Relaxed structures from a DFT study of CH3NC adsorbed on Al/Rh-terminated RhAl(110)

They can include metastable forms and reference structures, such as a clean host or a free molecule. Learned potentials proposed many of the starting structures, and made any amorphous part.

A slab (Al32C2H3NRh32), relaxed in rev-vdW-DF2 with the first 32 atoms held:
70
Lattice="10.3569 0 0 -3.4523 9.7646 0 0 0 25" pbc="T T F"
Rh 0.863 1.221 6
Al 3.452 1.221 6
Rh 6.042 1.221 6
Al 8.631 1.221 6
Al 0 3.662 6
Rh 2.589 3.662 6
Al 5.178 3.662 6
Rh 7.768 3.662 6
Rh -0.863 6.103 6
Al 1.726 6.103 6
Rh 4.315 6.103 6
Al 6.905 6.103 6
Al -1.726 8.544 6
Rh 0.863 8.544 6
Al 3.452 8.544 6
Rh 6.042 8.544 6
Al 0 0 8.114
Rh 2.589 0 8.114
Al 5.178 0 8.114
Rh 7.768 0 8.114
Rh -0.863 2.441 8.114
Al 1.726 2.441 8.114
Rh 4.315 2.441 8.114
Al 6.905 2.441 8.114
Al -1.726 4.882 8.114
Rh 0.863 4.882 8.114
Al 3.452 4.882 8.114
Rh 6.042 4.882 8.114
Rh -2.589 7.324 8.114
Al 0 7.324 8.114
Rh 2.589 7.324 8.114
Al 5.179 7.324 8.114
Rh 0.825 1.247 10.207
Al 3.448 1.218 10.246
Rh 6.04 1.22 10.186
Rh 7.805 3.636 10.206
Rh 2.591 3.662 10.187
Al 5.182 3.664 10.245
Rh -0.863 6.105 10.186
Rh 4.314 6.104 10.183
Al 6.904 6.098 10.245
Al -1.726 8.548 10.246
Rh 0.864 8.543 10.183
Rh 6.042 8.542 10.186
Al 8.619 1.204 10.255
Al 0.012 3.678 10.255
Al 1.73 6.108 10.251
Al 3.449 8.539 10.251
Rh 2.586 0.002 12.243
Rh 6.045 4.879 12.243
Rh 4.315 2.441 12.254
Rh 0.87 4.892 12.256
Rh -2.589 7.323 12.254
Rh 2.589 7.323 12.261
Rh 4.308 9.754 12.255
Rh -0.862 2.439 12.421
Al 1.754 2.437 12.411
Al 6.876 2.444 12.407
Al 3.464 4.89 12.447
Al 8.618 4.907 12.408
Al 0.004 7.337 12.447
Al 5.175 7.309 12.447
Al -3.439 9.739 12.411
Al 1.715 9.756 12.447
C 9.465 2.451 14.34
N 9.441 2.46 15.517
C 9.362 2.491 16.924
H 8.63 3.247 17.242
H 9.048 1.508 17.305
H -0.013 2.742 17.351

A slab (Al32C2H3NRh32), relaxed in rev-vdW-DF2 with the first 32 atoms held:
70
Lattice="10.3569 0 0 -3.4523 9.7646 0 0 0 25" pbc="T T F"
Rh 0.863 1.221 6
Al 3.452 1.221 6
Rh 6.042 1.221 6
Al 8.631 1.221 6
Al 0 3.662 6
Rh 2.589 3.662 6
Al 5.178 3.662 6
Rh 7.768 3.662 6
Rh -0.863 6.103 6
Al 1.726 6.103 6
Rh 4.315 6.103 6
Al 6.905 6.103 6
Al -1.726 8.544 6
Rh 0.863 8.544 6
Al 3.452 8.544 6
Rh 6.042 8.544 6
Al 0 0 8.114
Rh 2.589 0 8.114
Al 5.178 0 8.114
Rh 7.768 0 8.114
Rh -0.863 2.441 8.114
Al 1.726 2.441 8.114
Rh 4.315 2.441 8.114
Al 6.905 2.441 8.114
Al -1.726 4.882 8.114
Rh 0.863 4.882 8.114
Al 3.452 4.882 8.114
Rh 6.042 4.882 8.114
Rh -2.589 7.324 8.114
Al 0 7.324 8.114
Rh 2.589 7.324 8.114
Al 5.179 7.324 8.114
Rh 0.862 1.221 10.183
Al 3.452 1.216 10.246
Rh 6.041 1.223 10.186
Rh 2.589 3.66 10.186
Al 5.179 3.666 10.246
Rh 7.769 3.661 10.183
Rh -0.865 6.102 10.186
Rh 4.278 6.129 10.206
Al 6.901 6.101 10.246
Al -1.722 8.546 10.246
Rh 0.9 8.518 10.206
Rh 6.043 8.545 10.186
Al 8.634 1.225 10.251
Al -0.003 3.657 10.251
Al 1.714 6.087 10.255
Al 3.464 8.56 10.255
Rh 6.038 4.885 12.242
Rh -0.859 9.762 12.243
Rh 7.775 0.01 12.256
Rh -0.863 2.441 12.261
Rh 4.315 2.441 12.254
Rh 0.856 4.872 12.256
Rh -2.589 7.324 12.254
Al 0.012 0.008 12.447
Al 5.166 0.026 12.409
Al 1.722 2.428 12.447
Al 6.908 2.455 12.447
Al 3.465 4.857 12.409
Al 8.619 4.874 12.447
Al -0.029 7.327 12.409
Rh 2.589 7.323 12.422
Al 5.207 7.32 12.41
C 2.586 7.322 14.34
N 2.584 7.321 15.518
C 2.578 7.313 16.927
H 2.207 6.346 17.296
H 3.597 7.473 17.308
H 1.926 8.114 17.306

A slab (Al32C2H3NRh32), relaxed in rev-vdW-DF2 with the first 32 atoms held:
70
Lattice="10.3569 0 0 -3.4523 9.7646 0 0 0 25" pbc="T T F"
Rh 0.863 1.221 6
Al 3.452 1.221 6
Rh 6.042 1.221 6
Al 8.631 1.221 6
Al 0 3.662 6
Rh 2.589 3.662 6
Al 5.178 3.662 6
Rh 7.768 3.662 6
Rh -0.863 6.103 6
Al 1.726 6.103 6
Rh 4.315 6.103 6
Al 6.905 6.103 6
Al -1.726 8.544 6
Rh 0.863 8.544 6
Al 3.452 8.544 6
Rh 6.042 8.544 6
Al 0 0 8.114
Rh 2.589 0 8.114
Al 5.178 0 8.114
Rh 7.768 0 8.114
Rh -0.863 2.441 8.114
Al 1.726 2.441 8.114
Rh 4.315 2.441 8.114
Al 6.905 2.441 8.114
Al -1.726 4.882 8.114
Rh 0.863 4.882 8.114
Al 3.452 4.882 8.114
Rh 6.042 4.882 8.114
Rh -2.589 7.324 8.114
Al 0 7.324 8.114
Rh 2.589 7.324 8.114
Al 5.179 7.324 8.114
Rh 0.864 1.22 10.183
Rh 6.042 1.219 10.186
Al 8.631 1.225 10.246
Al -0.004 3.66 10.246
Rh 2.587 3.661 10.186
Rh 7.73 3.688 10.207
Rh -0.861 6.104 10.186
Al 1.73 6.105 10.245
Rh 4.353 6.077 10.206
Rh 0.862 8.545 10.183
Al 3.452 8.54 10.245
Rh 6.041 8.546 10.186
Al 3.449 1.216 10.251
Al 5.167 3.645 10.255
Al 6.916 6.119 10.255
Al -1.723 8.549 10.251
Rh 9.49 2.444 12.242
Rh 2.593 7.321 12.242
Rh 2.589 0 12.261
Rh 7.768 0 12.254
Rh 4.308 2.431 12.256
Rh 0.863 4.882 12.254
Rh -2.582 7.334 12.255
Al 0.004 0.014 12.447
Al 1.714 2.433 12.447
Al 6.917 2.416 12.41
Al -1.698 4.879 12.41
Al 3.424 4.886 12.409
Rh 6.042 4.882 12.422
Al 0.012 7.332 12.447
Al 5.166 7.349 12.409
Al 1.722 9.751 12.447
C 6.033 4.891 14.34
N 6.026 4.899 15.517
C 6.007 4.914 16.927
H 5.715 3.925 17.309
H 7.004 5.166 17.315
H 5.285 5.662 17.285

A slab (Al32C2H3NRh32), relaxed in rev-vdW-DF2 with the first 32 atoms held:
70
Lattice="10.3569 0 0 -3.4523 9.7646 0 0 0 25" pbc="T T F"
Rh 0.863 1.221 6
Al 3.452 1.221 6
Rh 6.042 1.221 6
Al 8.631 1.221 6
Al 0 3.662 6
Rh 2.589 3.662 6
Al 5.178 3.662 6
Rh 7.768 3.662 6
Rh -0.863 6.103 6
Al 1.726 6.103 6
Rh 4.315 6.103 6
Al 6.905 6.103 6
Al -1.726 8.544 6
Rh 0.863 8.544 6
Al 3.452 8.544 6
Rh 6.042 8.544 6
Al 0 0 8.114
Rh 2.589 0 8.114
Al 5.178 0 8.114
Rh 7.768 0 8.114
Rh -0.863 2.441 8.114
Al 1.726 2.441 8.114
Rh 4.315 2.441 8.114
Al 6.905 2.441 8.114
Al -1.726 4.882 8.114
Rh 0.863 4.882 8.114
Al 3.452 4.882 8.114
Rh 6.042 4.882 8.114
Rh -2.589 7.324 8.114
Al 0 7.324 8.114
Rh 2.589 7.324 8.114
Al 5.179 7.324 8.114
Rh 0.858 1.226 10.187
Al 3.453 1.219 10.242
Rh 6.047 1.216 10.189
Rh 2.58 3.666 10.193
Al 5.187 3.657 10.244
Rh 7.774 3.659 10.187
Rh -0.856 6.096 10.193
Al 1.723 6.099 10.247
Rh 4.301 6.118 10.195
Al 6.903 6.103 10.242
Rh 0.881 8.536 10.195
Rh 6.035 8.547 10.189
Al -1.734 8.55 10.244
Al 8.632 1.222 10.256
Al -0.004 3.656 10.25
Al 3.458 8.552 10.252
Rh 2.583 0.019 12.244
Rh 4.324 2.42 12.248
Rh 6.06 4.882 12.244
Rh 7.744 7.325 12.248
Rh -0.85 2.461 12.266
Rh 0.903 4.941 12.328
Rh 4.303 9.747 12.265
Al 0.002 0.004 12.433
Al 6.908 2.445 12.433
Al 3.531 4.821 12.39
Rh 2.525 7.233 12.355
Al -0.085 7.379 12.389
Al 1.729 2.459 12.468
Al -1.712 4.89 12.467
Al 5.157 7.31 12.466
Al 1.721 9.74 12.466
C 1.75 6.145 13.902
N 1.693 6.076 15.114
H 0.623 4.358 15.657
C 1.095 5.242 16.119
H 0.335 5.819 16.667
H 1.862 4.922 16.837

A slab (Al32C2H3NRh32), relaxed in rev-vdW-DF2 with the first 32 atoms held:
70
Lattice="10.3569 0 0 -3.4523 9.7646 0 0 0 25" pbc="T T F"
Rh 0.863 1.221 6
Al 3.452 1.221 6
Rh 6.042 1.221 6
Al 8.631 1.221 6
Al 0 3.662 6
Rh 2.589 3.662 6
Al 5.178 3.662 6
Rh 7.768 3.662 6
Rh -0.863 6.103 6
Al 1.726 6.103 6
Rh 4.315 6.103 6
Al 6.905 6.103 6
Al -1.726 8.544 6
Rh 0.863 8.544 6
Al 3.452 8.544 6
Rh 6.042 8.544 6
Al 0 0 8.114
Rh 2.589 0 8.114
Al 5.178 0 8.114
Rh 7.768 0 8.114
Rh -0.863 2.441 8.114
Al 1.726 2.441 8.114
Rh 4.315 2.441 8.114
Al 6.905 2.441 8.114
Al -1.726 4.882 8.114
Rh 0.863 4.882 8.114
Al 3.452 4.882 8.114
Rh 6.042 4.882 8.114
Rh -2.589 7.324 8.114
Al 0 7.324 8.114
Rh 2.589 7.324 8.114
Al 5.179 7.324 8.114
Rh 0.864 1.22 10.183
Rh 6.042 1.219 10.186
Al 8.631 1.225 10.246
Al -0.004 3.66 10.246
Rh 2.587 3.661 10.186
Rh 7.73 3.688 10.206
Rh -0.861 6.104 10.186
Al 1.73 6.105 10.245
Rh 4.353 6.076 10.207
Rh 0.862 8.545 10.183
Al 3.452 8.54 10.245
Rh 6.042 8.546 10.186
Al 3.449 1.216 10.251
Al 5.167 3.645 10.255
Al 6.916 6.119 10.255
Al -1.723 8.549 10.251
Rh 9.49 2.444 12.242
Rh 2.593 7.321 12.242
Rh 2.589 0 12.261
Rh 7.768 0 12.254
Rh 4.308 2.431 12.256
Rh 0.863 4.883 12.254
Rh -2.582 7.334 12.256
Al 0.004 0.014 12.447
Al 1.714 2.433 12.447
Al 6.917 2.416 12.41
Al -1.697 4.879 12.409
Al 3.425 4.886 12.41
Rh 6.043 4.884 12.422
Al 0.012 7.332 12.447
Al 5.165 7.35 12.409
Al 1.723 9.751 12.447
C 6.056 4.898 14.34
N 6.069 4.912 15.517
C 6.096 4.955 16.926
H 6.975 4.412 17.303
H 5.187 4.49 17.335
H 6.148 5.998 17.269
